Relaxed structures from a DFT study of HCOOH adsorbed on bare rutile TiO2(110)

They can include metastable forms and reference structures, such as a clean host or a free molecule. Learned potentials proposed many of the starting structures, and made any amorphous part.

A slab (CH14O80Ti36), relaxed in r2SCAN+rVV10 with the first 54 atoms held:
131
Lattice="10.9719 0 0 3.3121 10.4601 0 0 0 27" pbc="T T F"
H 0.693 0.504 5
H 3.074 2.247 5
H 5.455 3.991 5
H 7.835 5.734 5
H 10.216 7.477 5
H 12.597 9.221 5
H 6.201 1.511 5.433
O 2.484 1.582 5.391
O 4.865 3.325 5.391
H 8.581 3.255 5.433
H 10.962 4.998 5.433
O 7.245 5.068 5.391
H 2.371 6.741 5.433
O 9.626 6.812 5.391
H 4.751 8.485 5.433
O 12.007 8.555 5.391
H 7.132 10.228 5.433
O 3.415 10.299 5.391
O 6.676 0.872 6.001
O 9.057 2.615 6.001
O 11.438 4.358 6.001
O 2.846 6.102 6.001
O 5.227 7.845 6.001
O 7.608 9.588 6.001
Ti 0 0 7.27
Ti 5.486 0 7.27
O 9.032 0.152 7.27
O 4.321 1.591 7.27
Ti 2.381 1.743 7.27
Ti 7.867 1.743 7.27
O 11.413 1.895 7.27
O 6.701 3.335 7.27
Ti 4.761 3.487 7.27
Ti 10.247 3.487 7.27
O 2.821 3.639 7.27
O 9.082 5.078 7.27
Ti 1.656 5.23 7.27
Ti 7.142 5.23 7.27
O 5.202 5.382 7.27
O 11.463 6.821 7.27
Ti 4.037 6.973 7.27
Ti 9.523 6.973 7.27
O 7.583 7.125 7.27
O 2.871 8.565 7.27
Ti 6.417 8.717 7.27
Ti 11.903 8.717 7.27
O 9.963 8.869 7.27
O 5.252 10.308 7.27
O 6.676 0.872 8.538
O 9.057 2.615 8.538
O 11.438 4.358 8.538
O 2.846 6.102 8.538
O 5.227 7.845 8.538
O 7.608 9.588 8.538
O 2.403 1.731 9.298
O 4.783 3.473 9.306
O 7.162 5.216 9.298
O 9.559 6.975 9.307
O 11.921 8.708 9.323
O 3.316 10.438 9.307
Ti 1.211 0.822 10.434
Ti 8.385 6.089 10.43
O 11.022 2.439 10.543
Ti 3.6 2.584 10.464
O 2.432 4.176 10.538
Ti 5.996 4.326 10.467
O 4.817 5.924 10.54
O 7.193 7.668 10.541
Ti 10.785 7.828 10.532
Ti 13.1 9.538 10.525
O 8.641 0.699 10.566
O 4.738 1.029 10.559
O 7.122 2.776 10.559
O 9.506 4.518 10.552
O 11.883 6.255 10.566
O 3.295 8 10.566
O 9.57 9.415 10.566
O 5.669 9.743 10.552
Ti 6.702 0.842 10.682
Ti 9.086 2.591 10.679
Ti 11.463 4.326 10.659
Ti 2.881 6.071 10.677
Ti 5.256 7.816 10.659
Ti 7.638 9.563 10.679
O 0.03 0.007 11.831
O 2.394 1.736 11.837
O 4.775 3.482 11.842
O 7.157 5.225 11.837
O 9.52 6.956 11.831
O 11.924 8.701 11.884
O 6.682 0.876 12.53
O 9.08 2.621 12.53
O 11.468 4.335 12.521
O 2.881 6.064 12.515
O 5.251 7.818 12.522
O 7.606 9.575 12.529
Ti 2.396 1.73 13.626
Ti 4.778 3.476 13.635
Ti 7.162 5.221 13.627
Ti 9.533 6.965 13.62
Ti 3.327 10.454 13.619
Ti 11.92 8.707 13.816
O 9.093 0.132 13.902
O 11.429 6.821 13.904
O 2.895 8.605 13.902
O 9.976 8.812 13.904
O 4.308 1.624 13.962
Ti 7.877 1.735 14.003
O 11.465 1.854 13.964
O 6.685 3.365 13.964
Ti 10.252 3.466 14.007
O 2.869 3.594 13.968
O 9.062 5.103 13.956
Ti 1.648 5.189 13.96
O 5.241 5.33 13.969
Ti 4.091 6.975 13.96
O 7.618 7.071 13.965
Ti 6.445 8.718 14.006
O 5.246 10.343 13.956
Ti 8.816 10.454 14.004
O 6.704 0.846 15.071
O 9.072 2.604 15.077
O 11.455 4.367 15.065
O 2.826 6.14 15.068
O 5.226 7.838 15.064
O 7.628 9.575 15.077
O 11.9 8.736 15.891
H 2.365 6.772 16.243
C 12.26 8.246 16.969
O 13.007 7.226 17.144
H 11.922 8.717 17.898

A slab (CH14O80Ti36), relaxed in r2SCAN+rVV10 with the first 54 atoms held:
131
Lattice="10.9719 0 0 3.3121 10.4601 0 0 0 27" pbc="T T F"
H 0.693 0.504 5
H 3.074 2.247 5
H 5.455 3.991 5
H 7.835 5.734 5
H 10.216 7.477 5
H 12.597 9.221 5
H 6.201 1.511 5.433
O 2.484 1.582 5.391
O 4.865 3.325 5.391
H 8.581 3.255 5.433
H 10.962 4.998 5.433
O 7.245 5.068 5.391
H 2.371 6.741 5.433
O 9.626 6.812 5.391
H 4.751 8.485 5.433
O 12.007 8.555 5.391
H 7.132 10.228 5.433
O 3.415 10.299 5.391
O 6.676 0.872 6.001
O 9.057 2.615 6.001
O 11.438 4.358 6.001
O 2.846 6.102 6.001
O 5.227 7.845 6.001
O 7.608 9.588 6.001
Ti 0 0 7.27
Ti 5.486 0 7.27
O 9.032 0.152 7.27
O 4.321 1.591 7.27
Ti 2.381 1.743 7.27
Ti 7.867 1.743 7.27
O 11.413 1.895 7.27
O 6.701 3.335 7.27
Ti 4.761 3.487 7.27
Ti 10.247 3.487 7.27
O 2.821 3.639 7.27
O 9.082 5.078 7.27
Ti 1.656 5.23 7.27
Ti 7.142 5.23 7.27
O 5.202 5.382 7.27
O 11.463 6.821 7.27
Ti 4.037 6.973 7.27
Ti 9.523 6.973 7.27
O 7.583 7.125 7.27
O 2.871 8.565 7.27
Ti 6.417 8.717 7.27
Ti 11.903 8.717 7.27
O 9.963 8.869 7.27
O 5.252 10.308 7.27
O 6.676 0.872 8.538
O 9.057 2.615 8.538
O 11.438 4.358 8.538
O 2.846 6.102 8.538
O 5.227 7.845 8.538
O 7.608 9.588 8.538
O 0.024 0.016 9.295
O 2.395 1.741 9.317
O 4.755 3.481 9.297
O 7.154 5.237 9.294
O 9.529 6.981 9.307
O 11.908 8.717 9.293
Ti 5.93 4.33 10.414
Ti 13.149 9.605 10.41
O 7.122 2.777 10.521
O 9.489 4.527 10.524
Ti 8.335 6.098 10.47
O 11.875 6.274 10.527
Ti 10.727 7.859 10.47
O 3.286 8.003 10.521
O 8.639 0.713 10.555
Ti 1.258 0.918 10.575
O 4.745 1.03 10.561
O 11 2.454 10.566
Ti 3.526 2.575 10.574
Ti 9.06 2.604 10.58
O 2.421 4.208 10.568
O 4.798 5.933 10.556
Ti 2.861 6.103 10.6
O 7.183 7.679 10.567
O 9.569 9.426 10.568
O 5.671 9.742 10.56
Ti 6.678 0.876 10.687
Ti 11.435 4.377 10.665
Ti 5.237 7.851 10.681
Ti 7.612 9.592 10.686
O 2.391 1.745 11.849
O 4.83 3.46 11.817
O 7.159 5.226 11.837
O 9.535 6.971 11.843
O 11.915 8.71 11.836
O 3.331 10.392 11.812
O 6.68 0.902 12.546
O 9.016 2.661 12.504
O 11.392 4.429 12.514
O 2.827 6.156 12.509
O 5.212 7.861 12.542
O 7.606 9.607 12.548
Ti 4.774 3.472 13.61
Ti 7.141 5.239 13.626
Ti 9.523 6.988 13.64
Ti 11.907 8.728 13.625
Ti 3.332 10.453 13.604
O 11.337 1.851 13.708
O 2.899 3.703 13.734
Ti 10.148 3.441 13.805
O 9.057 0.115 13.933
Ti 1.748 5.317 13.854
O 5.243 5.356 13.932
Ti 5.461 0.019 14.019
O 4.294 1.669 14.022
Ti 7.838 1.725 14.018
O 6.702 3.39 13.981
O 9.082 5.124 13.976
O 11.429 6.846 13.982
Ti 4.073 7.005 14.01
O 7.615 7.097 13.959
O 2.83 8.591 13.973
Ti 6.417 8.751 14.018
O 9.992 8.839 13.957
O 5.196 10.367 14.021
Ti 2.314 1.839 14.059
O 9.117 2.609 15.045
O 2.848 6.07 15.047
O 6.683 0.871 15.093
O 11.595 4.152 15.087
O 5.237 7.851 15.089
O 7.607 9.602 15.091
O 1.919 2.341 15.737
C 1.147 3.439 16.205
H 10.386 2.675 16.512
H 1.818 4.101 16.758
O 11.126 3.029 17.038

A slab (CH14O80Ti36), relaxed in r2SCAN+rVV10 with the first 54 atoms held:
131
Lattice="10.9719 0 0 3.3121 10.4601 0 0 0 27" pbc="T T F"
H 0.693 0.504 5
H 3.074 2.247 5
H 5.455 3.991 5
H 7.835 5.734 5
H 10.216 7.477 5
H 12.597 9.221 5
H 6.201 1.511 5.433
O 2.484 1.582 5.391
O 4.865 3.325 5.391
H 8.581 3.255 5.433
H 10.962 4.998 5.433
O 7.245 5.068 5.391
H 2.371 6.741 5.433
O 9.626 6.812 5.391
H 4.751 8.485 5.433
O 12.007 8.555 5.391
H 7.132 10.228 5.433
O 3.415 10.299 5.391
O 6.676 0.872 6.001
O 9.057 2.615 6.001
O 11.438 4.358 6.001
O 2.846 6.102 6.001
O 5.227 7.845 6.001
O 7.608 9.588 6.001
Ti 0 0 7.27
Ti 5.486 0 7.27
O 9.032 0.152 7.27
O 4.321 1.591 7.27
Ti 2.381 1.743 7.27
Ti 7.867 1.743 7.27
O 11.413 1.895 7.27
O 6.701 3.335 7.27
Ti 4.761 3.487 7.27
Ti 10.247 3.487 7.27
O 2.821 3.639 7.27
O 9.082 5.078 7.27
Ti 1.656 5.23 7.27
Ti 7.142 5.23 7.27
O 5.202 5.382 7.27
O 11.463 6.821 7.27
Ti 4.037 6.973 7.27
Ti 9.523 6.973 7.27
O 7.583 7.125 7.27
O 2.871 8.565 7.27
Ti 6.417 8.717 7.27
Ti 11.903 8.717 7.27
O 9.963 8.869 7.27
O 5.252 10.308 7.27
O 6.676 0.872 8.538
O 9.057 2.615 8.538
O 11.438 4.358 8.538
O 2.846 6.102 8.538
O 5.227 7.845 8.538
O 7.608 9.588 8.538
O 2.386 1.724 9.297
O 4.778 3.48 9.297
O 7.162 5.222 9.298
O 9.554 6.97 9.297
O 11.944 8.719 9.315
O 3.314 10.435 9.316
Ti 3.569 2.578 10.434
Ti 8.388 6.099 10.439
Ti 1.16 0.81 10.488
O 4.729 1.025 10.536
O 11.011 2.446 10.542
O 7.122 2.78 10.537
O 2.424 4.178 10.538
Ti 5.981 4.335 10.46
O 9.503 4.518 10.541
O 4.815 5.924 10.54
O 7.201 7.676 10.53
Ti 10.796 7.869 10.482
O 9.564 9.42 10.539
O 8.637 0.711 10.568
Ti 9.083 2.594 10.593
O 11.886 6.25 10.562
O 3.3 7.993 10.59
Ti 7.625 9.569 10.599
Ti 13.127 9.562 10.617
O 5.683 9.739 10.555
Ti 6.69 0.856 10.682
Ti 11.457 4.347 10.676
Ti 2.87 6.074 10.667
Ti 5.253 7.819 10.671
O 2.402 1.75 11.83
O 4.777 3.477 11.833
O 7.158 5.228 11.836
O 9.526 6.96 11.832
O 0.041 0.006 11.853
O 11.891 8.698 11.851
O 6.644 0.897 12.515
O 9.056 2.648 12.507
O 11.449 4.338 12.536
O 2.878 6.039 12.523
O 5.293 7.809 12.524
O 7.637 9.577 12.518
Ti 2.388 1.744 13.614
Ti 4.79 3.46 13.62
Ti 7.159 5.224 13.623
Ti 9.547 6.964 13.616
O 9.05 0.145 13.739
Ti 7.981 1.802 13.843
O 2.872 8.558 13.761
Ti 11.925 8.72 13.803
Ti 3.342 10.438 13.815
O 11.477 1.87 13.926
O 6.697 3.35 13.944
O 11.435 6.831 13.925
O 9.975 8.82 13.93
O 5.271 10.342 13.916
Ti 8.71 10.388 13.886
O 4.325 1.612 13.952
Ti 10.297 3.511 14.002
O 2.881 3.59 13.972
O 9.068 5.103 13.967
Ti 1.688 5.222 14.001
O 5.252 5.323 13.968
Ti 4.044 6.942 13.97
O 7.619 7.068 13.971
Ti 6.401 8.668 13.999
O 9.084 2.558 15.034
O 6.722 0.836 15.102
O 11.464 4.353 15.084
O 2.851 6.125 15.067
O 5.202 7.851 15.065
O 7.627 9.576 15.053
H 7.076 0.328 15.84
O 12.16 8.983 15.835
O 14.031 10.239 15.821
C 13.11 9.603 16.392
H 13.128 9.59 17.489
